Relaxed structures: P41212 TeO2(110) on F-43m GaP(111)B

2 cells of TeO2(110) on 8 of GaP(111)B, with [001] along [10-1]; the film is strained by +1.1% and −1.5% in the plane and −0.3% along its normal. The learned potential PET-MAD placed the film on the substrate, for up to three pairs of terminations. DFT then relaxed up to 6 Å on each side of the interface, with the rest of the substrate held and the rest of the film rigid, and the same atoms of each slab alone.

The strained slab of P41212 TeO2(110) alone (96 O and 48 Te atoms), relaxed in r2SCAN+rVV10:
144
Lattice="7.6854 0 0 0 13.3116 0 0 0 34.56" pbc="T T F"
O 3.084 3.481 6.476
O 3.091 10.139 6.479
Te 2.417 2.03 7.28
Te 2.42 8.689 7.281
Te 0.183 4.635 7.369
Te 0.182 11.293 7.369
O 0.614 2.744 7.613
O 0.616 9.403 7.611
O 6.355 4.631 8.423
O 6.355 11.285 8.424
O 1.41 5.487 8.452
O 1.41 12.145 8.452
O 2.76 2.311 9.145
O 2.76 8.968 9.147
O 5.571 1.398 9.224
O 5.57 8.054 9.226
O 3.48 6.433 9.963
O 3.479 13.089 9.962
O 4.506 3.812 10.285
O 4.505 10.467 10.286
Te 4.215 1.74 10.377
Te 4.214 8.395 10.378
Te 5.951 4.977 10.509
Te 2.149 5.25 10.537
Te 5.95 11.632 10.51
Te 2.149 11.905 10.537
Te 0.196 1.769 10.684
Te 0.197 8.424 10.684
O 7.371 3.798 10.898
O 7.37 10.453 10.899
O 0.715 6.408 10.981
O 0.715 13.064 10.981
O 6.476 1.359 11.884
O 1.6 2.242 11.872
O 6.476 8.015 11.884
O 1.601 8.897 11.872
O 2.694 5.572 12.513
O 2.694 12.227 12.513
O 5.541 4.814 12.583
O 5.541 11.47 12.583
O 4.558 0.546 13.528
O 3.612 3.141 13.522
O 4.558 7.201 13.528
O 3.612 9.797 13.522
Te 4.083 5.173 13.741
Te 4.083 11.829 13.741
Te 6.011 1.724 13.897
Te 2.16 1.962 13.895
Te 6.011 8.38 13.897
Te 2.16 8.618 13.895
Te 0.243 5.17 14.081
Te 0.243 11.825 14.081
O 7.411 0.54 14.345
O 0.756 3.141 14.338
O 7.411 7.196 14.345
O 0.756 9.797 14.338
O 6.498 4.681 15.233
O 1.674 5.651 15.238
O 6.498 11.337 15.233
O 1.674 12.307 15.238
O 5.519 1.487 15.936
O 2.648 2.198 15.937
O 5.519 8.143 15.936
O 2.648 8.854 15.937
O 4.558 3.873 16.895
O 3.612 6.469 16.889
O 4.558 10.529 16.895
O 3.612 13.124 16.889
Te 4.083 1.845 17.108
Te 4.083 8.501 17.108
Te 6.011 5.052 17.265
Te 2.16 5.29 17.263
Te 6.011 11.708 17.265
Te 2.16 11.946 17.263
Te 0.243 1.842 17.448
Te 0.243 8.498 17.448
O 7.411 3.868 17.712
O 0.756 6.469 17.706
O 7.411 10.524 17.712
O 0.756 13.125 17.706
O 6.498 1.353 18.601
O 1.674 2.323 18.605
O 6.498 8.009 18.601
O 1.674 8.979 18.605
O 5.519 4.815 19.303
O 2.648 5.526 19.305
O 5.519 11.47 19.303
O 2.648 12.182 19.305
O 4.558 0.546 20.263
O 3.612 3.141 20.257
O 4.558 7.201 20.263
O 3.612 9.797 20.257
Te 4.083 5.173 20.476
Te 4.083 11.829 20.476
Te 6.011 1.724 20.632
Te 2.16 1.962 20.63
Te 6.011 8.38 20.632
Te 2.16 8.618 20.63
Te 0.243 5.17 20.815
Te 0.243 11.825 20.815
O 7.411 0.54 21.08
O 0.756 3.141 21.073
O 7.411 7.196 21.08
O 0.756 9.797 21.073
O 6.529 4.734 22.02
O 1.699 5.569 21.967
O 6.529 11.39 22.02
O 1.699 12.224 21.967
O 5.457 1.496 22.66
O 2.619 2.278 22.656
O 5.457 8.152 22.66
O 2.619 8.933 22.656
O 4.532 3.949 23.564
O 3.558 6.538 23.65
O 4.532 10.604 23.564
O 3.558 13.194 23.65
Te 4.04 1.92 23.865
Te 4.04 8.576 23.865
Te 5.986 5.101 24.014
Te 5.986 11.757 24.014
Te 2.118 5.369 24.057
Te 2.118 12.025 24.057
Te 0.374 1.957 24.16
Te 0.374 8.613 24.16
O 0.676 6.544 24.297
O 0.676 13.2 24.297
O 7.335 3.923 24.574
O 7.335 10.579 24.574
O 1.747 2.326 25.306
O 1.747 8.981 25.306
O 6.593 1.395 25.396
O 6.593 8.051 25.396
O 5.286 4.863 26.075
O 2.532 5.724 26.133
O 5.286 11.519 26.075
O 2.532 12.38 26.133
O 4.482 0.936 26.992
O 4.482 7.592 26.992
Te 4.056 5.694 27.195
Te 4.056 12.35 27.195
Te 6.328 1.616 27.294
Te 6.328 8.272 27.294
O 6.991 0.112 28.026
O 6.991 6.768 28.026

The interface (64 Ga, 96 O, 64 P and 48 Te atoms), relaxed in r2SCAN+rVV10:
272
Lattice="7.6854 0 0 0 13.3116 0 0 0 60.48" pbc="T T F"
Ga 0.139 4.359 7.849
Ga 3.709 4.362 7.849
Ga 3.982 11.014 7.849
Ga 7.551 11.017 7.849
Ga 1.921 1.27 7.852
Ga 5.763 7.926 7.852
P 4.053 2.099 7.951
P 7.474 2.099 7.952
P 5.768 5.549 8.02
P 1.922 5.79 7.953
P 0.21 8.755 7.951
P 3.631 8.755 7.952
P 1.925 12.205 8.02
P 5.765 12.446 7.953
Ga 3.852 2.216 10.343
Ga 7.679 2.216 10.343
Ga 1.924 5.557 10.345
Ga 0.009 8.872 10.343
Ga 3.836 8.872 10.343
Ga 5.767 12.213 10.345
Ga 5.767 5.549 10.431
Ga 1.924 12.204 10.431
P 3.851 0.005 11.169
P 7.681 0.006 11.169
P 1.923 3.329 11.158
P 5.765 3.322 11.169
P 0.009 6.661 11.169
P 3.838 6.661 11.169
P 1.923 9.977 11.169
P 5.765 9.985 11.158
Ga 0 0 13.513
Ga 3.843 0 13.513
Ga 1.921 3.328 13.513
Ga 5.764 3.328 13.513
Ga 0 6.656 13.513
Ga 3.843 6.656 13.513
Ga 1.921 9.984 13.513
Ga 5.764 9.984 13.513
P 1.921 1.109 14.297
P 5.764 1.109 14.297
P 0 4.437 14.297
P 3.843 4.437 14.297
P 1.921 7.765 14.297
P 5.764 7.765 14.297
P 0 11.093 14.297
P 3.843 11.093 14.297
Ga 1.921 1.109 16.65
Ga 5.764 1.109 16.65
Ga 0 4.437 16.65
Ga 3.843 4.437 16.65
Ga 1.921 7.765 16.65
Ga 5.764 7.765 16.65
Ga 0 11.093 16.65
Ga 3.843 11.093 16.65
P 0 2.219 17.435
P 3.843 2.219 17.435
P 1.921 5.546 17.435
P 5.764 5.546 17.435
P 0 8.874 17.435
P 3.843 8.874 17.435
P 1.921 12.202 17.435
P 5.764 12.202 17.435
Ga 0 2.219 19.788
Ga 3.843 2.219 19.788
Ga 1.921 5.546 19.788
Ga 5.764 5.546 19.788
Ga 0 8.874 19.788
Ga 3.843 8.874 19.788
Ga 1.921 12.202 19.788
Ga 5.764 12.202 19.788
P 0 0 20.572
P 3.843 0 20.572
P 1.921 3.328 20.572
P 5.764 3.328 20.572
P 0 6.656 20.572
P 3.843 6.656 20.572
P 1.921 9.984 20.572
P 5.764 9.984 20.572
Ga 0 0 22.925
Ga 3.843 0 22.925
Ga 1.921 3.328 22.925
Ga 5.764 3.328 22.925
Ga 0 6.656 22.925
Ga 3.843 6.656 22.925
Ga 1.921 9.984 22.925
Ga 5.764 9.984 22.925
P 1.921 1.109 23.71
P 5.764 1.109 23.71
P 0 4.437 23.71
P 3.843 4.437 23.71
P 1.921 7.765 23.71
P 5.764 7.765 23.71
P 0 11.093 23.71
P 3.843 11.093 23.71
Ga 1.935 1.138 26.056
Ga 5.771 1.097 26.073
Ga 3.86 4.398 26.059
Ga 7.682 4.42 26.063
Ga 1.935 7.797 26.065
Ga 5.79 7.774 26.071
Ga 3.841 11.089 26.077
Ga 7.657 11.074 26.069
P 5.763 5.543 26.81
P 1.938 5.563 26.752
P 1.889 12.228 26.768
P 0.009 2.207 26.89
P 3.865 2.191 26.898
P 0.02 8.864 26.932
P 3.873 8.856 26.893
P 5.756 12.192 26.862
Ga 5.771 5.413 29.139
Ga 1.932 5.624 29.061
Ga 1.874 12.355 29.082
Ga 5.683 12.102 29.222
Ga 3.959 2.226 29.288
Ga 7.62 2.293 29.264
Ga 4.006 9.034 29.267
Ga 7.628 8.967 29.335
P 2.026 3.442 29.894
P 2.022 10.145 29.882
P 7.665 6.556 29.994
P 3.894 6.656 29.973
P 3.801 13.257 30.065
P 7.565 13.286 30.059
P 5.78 3.353 30.225
P 5.812 10.024 30.317
Ga 0.135 5.369 32.043
Te 3.552 5.199 32.105
Te 3.05 11.477 32.107
Te 1.438 2.172 32.277
Te 1.655 8.511 32.422
Ga 7.601 12.839 32.427
O 1.89 6.034 32.521
O 1.801 12.809 32.545
O 0.5 3.718 32.803
O 6.242 5.507 33.021
O 1.492 10.348 32.967
O 0.053 1.201 33.384
O 2.899 2.504 33.405
O 3.275 8.422 33.358
O 0.257 7.927 33.548
O 6.69 11.752 33.582
O 3.952 12.371 34.045
O 3.944 5.792 34.081
O 5.013 3.316 34.814
Te 5.654 5.348 34.81
O 5.053 9.878 34.797
Te 5.475 11.906 35.036
O 5.889 0.67 35.214
O 5.997 7.328 35.202
Te 3.647 2.143 35.38
Te 3.726 8.683 35.42
Te 7.392 1.778 35.465
Te 7.5 8.485 35.487
Te 1.752 11.922 35.606
Te 1.755 5.297 35.66
O 2.312 9.911 35.74
O 1.168 0.659 35.851
O 2.276 3.329 35.939
O 1.224 7.327 35.982
O 0.32 4.852 36.797
O 3.216 5.765 36.757
O 0.348 11.466 36.787
O 3.17 12.397 36.763
O 4.244 2.403 37.39
O 4.236 9.116 37.427
O 7.056 1.644 37.484
O 7.052 8.285 37.508
O 6.072 4.046 38.437
O 5.126 6.641 38.431
O 6.072 10.702 38.437
O 5.126 13.297 38.431
Te 5.597 2.018 38.65
Te 5.597 8.674 38.65
Te 7.525 5.225 38.806
Te 3.674 5.463 38.805
Te 7.525 11.881 38.806
Te 3.674 12.118 38.805
Te 1.758 2.015 38.99
Te 1.758 8.67 38.99
O 2.27 6.642 39.248
O 2.27 13.298 39.248
O 1.24 4.041 39.254
O 1.24 10.697 39.254
O 0.327 1.526 40.143
O 3.188 2.496 40.147
O 0.327 8.182 40.143
O 3.188 9.152 40.147
O 7.034 4.987 40.845
O 4.162 5.699 40.847
O 7.034 11.643 40.845
O 4.162 12.355 40.847
O 6.072 0.718 41.805
O 5.126 3.314 41.799
O 6.072 7.374 41.805
O 5.126 9.969 41.799
Te 5.597 5.346 42.018
Te 5.597 12.002 42.018
Te 7.525 1.897 42.174
Te 3.674 2.135 42.172
Te 7.525 8.553 42.174
Te 3.674 8.79 42.172
Te 1.758 5.342 42.357
Te 1.758 11.998 42.357
O 1.24 0.713 42.622
O 2.27 3.314 42.615
O 1.24 7.369 42.622
O 2.27 9.97 42.615
O 0.327 4.854 43.51
O 3.188 5.824 43.514
O 0.327 11.51 43.51
O 3.188 12.479 43.514
O 7.034 1.66 44.213
O 4.162 2.371 44.214
O 7.034 8.315 44.213
O 4.162 9.027 44.214
O 6.072 4.046 45.172
O 5.126 6.641 45.166
O 6.072 10.702 45.172
O 5.126 13.297 45.166
Te 5.597 2.018 45.385
Te 5.597 8.674 45.385
Te 7.525 5.225 45.541
Te 3.674 5.463 45.54
Te 7.525 11.881 45.541
Te 3.674 12.118 45.54
Te 1.758 2.015 45.725
Te 1.758 8.67 45.725
O 1.24 4.041 45.989
O 2.27 6.642 45.983
O 1.24 10.697 45.989
O 2.27 13.298 45.983
O 0.278 1.565 46.831
O 0.278 8.221 46.831
O 3.11 2.43 46.984
O 3.11 9.086 46.984
O 7.012 5.042 47.57
O 4.17 5.83 47.582
O 7.012 11.698 47.57
O 4.17 12.486 47.582
O 5.106 3.377 48.397
O 5.106 10.033 48.397
O 6.167 0.778 48.732
O 6.167 7.434 48.732
Te 5.578 5.354 48.781
Te 5.578 12.01 48.781
Te 7.668 1.919 48.891
Te 7.668 8.575 48.891
Te 3.775 2.144 49.004
Te 3.775 8.8 49.004
Te 1.987 5.362 49.095
Te 1.987 12.018 49.095
O 1.407 0.721 49.185
O 1.407 7.377 49.185
O 2.412 3.326 49.55
O 2.412 9.982 49.55
O 3.306 5.858 50.245
O 3.306 12.513 50.245
O 0.362 4.99 50.31
O 0.362 11.646 50.31
O 7.573 1.896 51.017
O 4.668 2.406 50.974
O 7.573 8.552 51.017
O 4.668 9.062 50.974
O 6.06 6.487 51.82
O 6.06 13.143 51.82
Te 6.059 1.952 52.117
Te 7.626 5.466 52.108
Te 6.059 8.608 52.117
Te 7.626 12.122 52.108
O 6.672 3.951 52.632
O 6.672 10.607 52.632

The strained slab of P41212 TeO2(110) alone (96 O and 48 Te atoms), relaxed in r2SCAN+rVV10:
144
Lattice="7.6854 0 0 0 13.3116 0 0 0 34.56" pbc="T T F"
O 2.912 0.093 6.867
O 2.915 6.749 6.867
Te 2.254 2.089 7.357
Te 3.816 5.211 7.361
Te 2.255 8.743 7.357
Te 3.815 11.867 7.361
O 2.248 4.211 7.605
O 2.247 10.866 7.605
O 0.87 1.665 8.494
O 3.757 2.187 8.457
O 0.872 8.319 8.494
O 3.759 8.843 8.457
O 7.128 4.862 9.173
O 4.223 5.664 9.162
O 7.128 11.517 9.172
O 4.222 12.319 9.161
O 6.255 0.725 9.923
O 6.256 7.38 9.923
O 5.276 3.317 10.327
O 5.277 9.973 10.328
Te 5.848 5.328 10.357
Te 5.848 11.984 10.356
Te 7.619 1.891 10.48
Te 7.62 8.546 10.481
Te 3.852 2.119 10.58
Te 3.853 8.775 10.58
O 2.369 3.271 10.748
Te 1.767 5.336 10.681
O 2.37 9.927 10.748
Te 1.766 11.992 10.681
O 1.251 0.651 11.051
O 1.252 7.307 11.053
O 0.377 4.808 11.869
O 3.183 5.704 11.881
O 0.377 11.464 11.869
O 3.183 12.359 11.881
O 6.978 1.637 12.484
O 6.978 8.293 12.484
O 4.141 2.42 12.637
O 4.141 9.076 12.637
O 6.1 4.046 13.535
O 5.153 6.641 13.529
O 6.1 10.702 13.535
O 5.153 13.297 13.529
Te 5.625 2.018 13.748
Te 5.625 8.674 13.748
Te 7.553 5.225 13.904
Te 3.702 5.463 13.902
Te 7.553 11.881 13.904
Te 3.702 12.118 13.902
Te 1.785 2.014 14.088
Te 1.785 8.67 14.088
O 2.297 6.642 14.345
O 2.297 13.298 14.345
O 1.267 4.041 14.352
O 1.267 10.696 14.352
O 0.354 1.526 15.24
O 3.216 2.496 15.245
O 0.354 8.182 15.24
O 3.216 9.151 15.245
O 7.061 4.987 15.943
O 4.19 5.699 15.944
O 7.061 11.643 15.943
O 4.19 12.355 15.944
O 6.1 0.718 16.902
O 5.153 3.313 16.896
O 6.1 7.374 16.902
O 5.153 9.969 16.896
Te 5.625 5.346 17.115
Te 5.625 12.002 17.115
Te 7.553 1.897 17.272
Te 3.702 2.135 17.27
Te 7.553 8.553 17.272
Te 3.702 8.79 17.27
Te 1.785 5.342 17.455
Te 1.785 11.998 17.455
O 1.267 0.713 17.719
O 2.297 3.314 17.713
O 1.267 7.369 17.719
O 2.297 9.97 17.713
O 0.354 4.854 18.608
O 3.216 5.824 18.612
O 0.354 11.509 18.608
O 3.216 12.479 18.612
O 7.061 1.659 19.31
O 4.19 2.371 19.312
O 7.061 8.315 19.31
O 4.19 9.027 19.312
O 6.1 4.046 20.27
O 5.153 6.641 20.264
O 6.1 10.702 20.27
O 5.153 13.297 20.264
Te 5.625 2.018 20.483
Te 5.625 8.674 20.483
Te 7.553 5.225 20.639
Te 3.702 5.463 20.637
Te 7.553 11.881 20.639
Te 3.702 12.118 20.637
Te 1.785 2.014 20.822
Te 1.785 8.67 20.822
O 1.267 4.041 21.087
O 2.297 6.642 21.08
O 1.267 10.696 21.087
O 2.297 13.298 21.08
O 0.305 1.565 21.929
O 0.305 8.221 21.929
O 3.137 2.43 22.082
O 3.137 9.086 22.082
O 7.04 5.042 22.667
O 4.198 5.83 22.68
O 7.04 11.698 22.667
O 4.198 12.486 22.68
O 5.134 3.377 23.495
O 5.134 10.032 23.495
O 6.195 0.778 23.829
O 6.195 7.434 23.829
Te 5.605 5.354 23.878
Te 5.605 12.01 23.878
Te 0.01 1.919 23.988
Te 0.01 8.575 23.988
Te 3.802 2.144 24.102
Te 3.802 8.8 24.102
Te 2.014 5.362 24.192
Te 2.014 12.018 24.192
O 1.434 0.721 24.283
O 1.434 7.377 24.283
O 2.439 3.326 24.647
O 2.439 9.982 24.647
O 3.334 5.857 25.343
O 3.334 12.513 25.343
O 0.39 4.99 25.408
O 0.39 11.646 25.408
O 7.6 1.896 26.115
O 4.695 2.406 26.072
O 7.6 8.552 26.115
O 4.695 9.062 26.072
O 6.087 6.487 26.917
O 6.087 13.143 26.917
Te 6.086 1.952 27.215
Te 7.653 5.466 27.206
Te 6.086 8.608 27.215
Te 7.653 12.122 27.206
O 6.699 3.951 27.729
O 6.699 10.607 27.729

The interface (64 Ga, 96 O, 64 P and 48 Te atoms), relaxed in r2SCAN+rVV10:
272
Lattice="7.6854 0 0 0 13.3116 0 0 0 60.48" pbc="T T F"
P 3.844 4.443 6.543
P 0.002 11.099 6.543
Ga 3.846 2.469 8.059
Ga 2.136 5.429 8.063
Ga 5.548 5.426 8.065
Ga 0.003 9.124 8.059
Ga 1.706 12.082 8.065
Ga 5.979 12.085 8.063
P 3.84 0.002 8.529
P 7.682 6.658 8.529
Ga 0.003 2.227 8.858
Ga 3.845 8.883 8.858
P 1.94 3.34 9.152
P 5.75 3.339 9.156
P 3.843 6.647 9.153
P 1.907 9.995 9.156
P 5.783 9.996 9.152
P 0 13.303 9.153
Ga 3.841 0.005 11.078
Ga 7.684 6.661 11.078
Ga 7.684 0.017 11.489
Ga 1.908 3.322 11.49
Ga 5.782 3.321 11.491
Ga 3.842 6.673 11.489
Ga 1.939 9.977 11.491
Ga 5.751 9.978 11.49
P 1.972 1.081 12.148
P 5.71 1.078 12.148
P 0.001 4.501 12.148
P 1.868 7.734 12.148
P 5.815 7.736 12.148
P 3.844 11.157 12.148
P 3.844 4.438 12.194
P 0.002 11.093 12.194
Ga 1.921 1.109 14.514
Ga 5.764 1.109 14.514
Ga 0 4.437 14.514
Ga 3.843 4.437 14.514
Ga 1.921 7.765 14.514
Ga 5.764 7.765 14.514
Ga 0 11.093 14.514
Ga 3.843 11.093 14.514
P 0 2.219 15.298
P 3.843 2.219 15.298
P 1.921 5.546 15.298
P 5.764 5.546 15.298
P 0 8.874 15.298
P 3.843 8.874 15.298
P 1.921 12.202 15.298
P 5.764 12.202 15.298
Ga 0 2.219 17.651
Ga 3.843 2.219 17.651
Ga 1.921 5.546 17.651
Ga 5.764 5.546 17.651
Ga 0 8.874 17.651
Ga 3.843 8.874 17.651
Ga 1.921 12.202 17.651
Ga 5.764 12.202 17.651
P 0 0 18.436
P 3.843 0 18.436
P 1.921 3.328 18.436
P 5.764 3.328 18.436
P 0 6.656 18.436
P 3.843 6.656 18.436
P 1.921 9.984 18.436
P 5.764 9.984 18.436
Ga 0 0 20.789
Ga 3.843 0 20.789
Ga 1.921 3.328 20.789
Ga 5.764 3.328 20.789
Ga 0 6.656 20.789
Ga 3.843 6.656 20.789
Ga 1.921 9.984 20.789
Ga 5.764 9.984 20.789
P 1.921 1.109 21.573
P 5.764 1.109 21.573
P 0 4.437 21.573
P 3.843 4.437 21.573
P 1.921 7.765 21.573
P 5.764 7.765 21.573
P 0 11.093 21.573
P 3.843 11.093 21.573
Ga 1.921 1.109 23.927
Ga 5.764 1.109 23.927
Ga 0 4.437 23.927
Ga 3.843 4.437 23.927
Ga 1.921 7.765 23.927
Ga 5.764 7.765 23.927
Ga 0 11.093 23.927
Ga 3.843 11.093 23.927
P 0 2.219 24.711
P 3.843 2.219 24.711
P 1.921 5.546 24.711
P 5.764 5.546 24.711
P 0 8.874 24.711
P 3.843 8.874 24.711
P 1.921 12.202 24.711
P 5.764 12.202 24.711
Ga 0.046 2.187 27.034
Ga 1.93 5.565 27.037
Ga 5.779 5.586 27.049
Ga 3.807 2.22 27.051
Ga 3.873 8.856 27.084
Ga 7.63 8.891 27.106
Ga 1.862 12.213 27.087
Ga 5.756 12.175 27.114
P 5.801 3.324 27.698
P 1.906 3.366 27.829
P 1.936 9.978 27.836
P 7.648 0.013 27.902
P 0.019 6.642 27.856
P 3.858 6.635 27.862
P 3.801 13.304 27.877
P 5.718 9.982 28.03
Ga 5.617 3.117 29.954
Ga 3.683 0.711 30.098
Ga 1.496 9.72 30.106
Ga 1.561 3.664 30.166
Ga 0.168 6.399 30.212
Ga 3.983 6.751 30.227
Ga 7.621 0.01 30.284
Ga 5.925 9.724 30.489
P 3.854 4.413 30.746
P 1.722 1.426 31.124
P 1.984 7.685 31.1
P 5.696 1.195 31.209
P 5.963 7.488 31.23
P 0.03 11.118 31.204
O 4.375 10.188 31.571
O 4.107 4.176 32.368
Te 4.011 9.078 33.08
Te 2.069 12.132 33.25
Te 3.669 2.518 33.38
Te 1.707 5.412 33.354
O 2.614 10.305 33.708
O 2.092 3.518 33.883
O 5.236 9.916 34.289
O 0.586 12.258 34.347
O 0.184 5.579 34.386
O 2.966 6.305 34.369
O 3.283 13.085 34.351
O 4.563 3.214 34.908
O 7.355 2.352 35.206
O 7.636 8.842 35.189
O 5.052 7.397 35.658
O 5.26 0.682 35.869
Te 6.075 9.339 35.986
O 6.378 11.35 36.092
Te 5.926 2.639 36.279
O 6.149 4.737 36.284
Te 3.857 6.16 36.403
Te 0.102 12.555 36.414
Te 3.914 12.799 36.428
Te 7.62 5.889 36.465
Te 1.889 2.681 36.618
Te 1.958 9.293 36.604
O 1.358 4.684 36.768
O 1.487 11.356 36.824
O 2.471 0.623 36.863
O 2.4 7.277 36.917
O 0.509 2.222 37.817
O 3.31 3.159 37.786
O 0.533 8.949 37.801
O 3.38 9.76 37.792
O 4.5 6.495 38.35
O 4.438 13.133 38.411
O 7.309 5.685 38.539
O 7.268 12.37 38.47
O 6.295 1.447 39.437
O 5.349 4.042 39.431
O 6.295 8.102 39.437
O 5.349 10.698 39.431
Te 5.821 6.074 39.65
Te 5.821 12.73 39.65
Te 0.063 2.625 39.806
Te 3.897 2.863 39.805
Te 0.063 9.281 39.806
Te 3.897 9.519 39.805
Te 1.981 6.071 39.99
Te 1.981 12.727 39.99
O 2.493 4.042 40.248
O 2.493 10.698 40.248
O 1.463 1.441 40.254
O 1.463 8.097 40.254
O 0.55 5.582 41.143
O 3.412 6.552 41.147
O 0.55 12.238 41.143
O 3.412 13.208 41.147
O 7.257 2.388 41.845
O 4.385 3.099 41.846
O 7.257 9.044 41.845
O 4.385 9.755 41.846
O 5.349 0.714 42.798
O 6.295 4.775 42.805
O 5.349 7.37 42.798
O 6.295 11.43 42.805
Te 5.821 2.746 43.017
Te 5.821 9.402 43.017
Te 0.063 5.953 43.174
Te 3.897 6.191 43.172
Te 0.063 12.609 43.174
Te 3.897 12.847 43.172
Te 1.981 2.743 43.357
Te 1.981 9.399 43.357
O 2.493 0.715 43.615
O 1.463 4.769 43.621
O 2.493 7.37 43.615
O 1.463 11.425 43.621
O 0.55 2.254 44.51
O 3.412 3.224 44.514
O 0.55 8.91 44.51
O 3.412 9.88 44.514
O 7.257 5.716 45.212
O 4.385 6.427 45.214
O 7.257 12.371 45.212
O 4.385 13.083 45.214
O 6.295 1.447 46.172
O 5.349 4.042 46.166
O 6.295 8.102 46.172
O 5.349 10.698 46.166
Te 5.821 6.074 46.385
Te 5.821 12.73 46.385
Te 0.063 2.625 46.541
Te 3.897 2.863 46.539
Te 0.063 9.281 46.541
Te 3.897 9.519 46.539
Te 1.981 6.071 46.724
Te 1.981 12.727 46.724
O 1.463 1.441 46.989
O 2.493 4.042 46.982
O 1.463 8.097 46.989
O 2.493 10.698 46.982
O 0.581 5.635 47.929
O 3.436 6.47 47.876
O 0.581 12.291 47.929
O 3.436 13.126 47.876
O 7.194 2.397 48.569
O 4.356 3.179 48.565
O 7.194 9.053 48.569
O 4.356 9.834 48.565
O 6.269 4.85 49.473
O 6.269 11.506 49.473
O 5.296 0.784 49.559
O 5.296 7.439 49.559
Te 5.777 2.821 49.774
Te 5.777 9.477 49.774
Te 0.037 6.002 49.923
Te 0.037 12.658 49.923
Te 3.856 6.27 49.966
Te 3.856 12.926 49.966
Te 2.112 2.858 50.069
Te 2.112 9.514 50.069
O 2.413 0.789 50.206
O 2.413 7.445 50.206
O 1.387 4.824 50.483
O 1.387 11.48 50.483
O 3.484 3.227 51.215
O 3.484 9.883 51.215
O 0.645 2.296 51.305
O 0.645 8.952 51.305
O 7.023 5.764 51.984
O 4.27 6.626 52.042
O 7.023 12.42 51.984
O 4.27 13.281 52.042
O 6.219 1.837 52.901
O 6.219 8.493 52.901
Te 5.794 6.595 53.104
Te 5.794 13.251 53.104
Te 0.379 2.517 53.203
Te 0.379 9.173 53.203
O 1.043 1.013 53.936
O 1.043 7.669 53.936
